Relaxed surfaces of Ba4ZnO (Cmcm)

Miller indices refer to the conventional cell with roughly a = 10.6 Å, b = 9.5 Å, c = 10.9 Å. A slab's termination, or an adsorbate's site, needn't be the most stable one. Unless it was free, the lattice is the bulk crystal's, which may come from another functional.

A (100) slab with N added as an adsorbate (16 Ba, 1 N, 4 O and 4 Zn atoms), relaxed in RPBE with the first 14 atoms held:
25
Lattice="9.7174 0 0 0 11.0057 0 0 0 25.2925" pbc="T T F"
Ba 5.243 2.751 6.695
Ba 4.474 8.254 6.695
O 3.619 2.751 8.505
O 6.099 8.254 8.505
Ba 2.133 0.667 8.69
Ba 2.133 4.836 8.69
Ba 7.584 6.17 8.69
Ba 7.584 10.339 8.69
Zn 8.422 2.751 8.885
Zn 1.296 8.254 8.885
Ba 5.069 2.751 10.694
Ba 4.648 8.254 10.694
Ba 0.21 2.751 12.098
Ba 9.507 8.254 12.098
Zn 3.626 2.727 13.918
Ba 2.901 6.146 13.932
Zn 6.114 8.171 13.87
Ba 2.848 10.32 13.998
Ba 7.274 0.352 14.101
O 1.543 8.204 14.072
N 7.909 8.883 14.118
O 8.665 2.735 14.329
Ba 7.049 4.608 14.347
Ba 9.452 8.261 15.905
Ba 0.6 2.742 16.098

A (100) slab with N added as an adsorbate (16 Ba, 1 N, 4 O and 4 Zn atoms), relaxed in RPBE with the first 14 atoms held:
25
Lattice="9.7174 0 0 0 11.0057 0 0 0 25.2925" pbc="T T F"
Ba 5.243 2.751 6.695
Ba 4.474 8.254 6.695
O 3.619 2.751 8.505
O 6.099 8.254 8.505
Ba 2.133 0.667 8.69
Ba 2.133 4.836 8.69
Ba 7.584 6.17 8.69
Ba 7.584 10.339 8.69
Zn 8.422 2.751 8.885
Zn 1.296 8.254 8.885
Ba 5.069 2.751 10.694
Ba 4.648 8.254 10.694
Ba 0.21 2.751 12.098
Ba 9.507 8.254 12.098
Ba 6.866 0.65 13.95
Zn 3.781 2.751 13.907
Ba 6.866 4.853 13.95
Zn 6.001 8.254 13.995
N 1.87 2.751 14.141
O 8.182 2.751 14.069
Ba 2.426 5.965 14.134
Ba 2.426 10.543 14.134
O 1.147 8.254 14.278
Ba 0.236 2.751 15.931
Ba 9.243 8.254 16.087

A (100) slab (16 Ba, 4 O and 4 Zn atoms), relaxed in RPBE with the first 14 atoms held:
24
Lattice="9.7174 0 0 0 11.0057 0 0 0 25.2925" pbc="T T F"
Ba 5.243 2.751 6.695
Ba 4.474 8.254 6.695
O 3.619 2.751 8.505
O 6.099 8.254 8.505
Ba 2.133 0.667 8.69
Ba 2.133 4.836 8.69
Ba 7.584 6.17 8.69
Ba 7.584 10.339 8.69
Zn 8.422 2.751 8.885
Zn 1.296 8.254 8.885
Ba 5.069 2.751 10.694
Ba 4.648 8.254 10.694
Ba 0.21 2.751 12.098
Ba 9.507 8.254 12.098
Zn 3.582 2.749 13.912
Zn 6.147 8.254 13.903
Ba 6.996 0.666 14.108
Ba 6.997 4.835 14.112
Ba 2.728 6.167 14.086
Ba 2.729 10.337 14.09
O 8.484 2.75 14.291
O 1.241 8.252 14.284
Ba 0.397 2.747 16.095
Ba 9.343 8.254 16.096
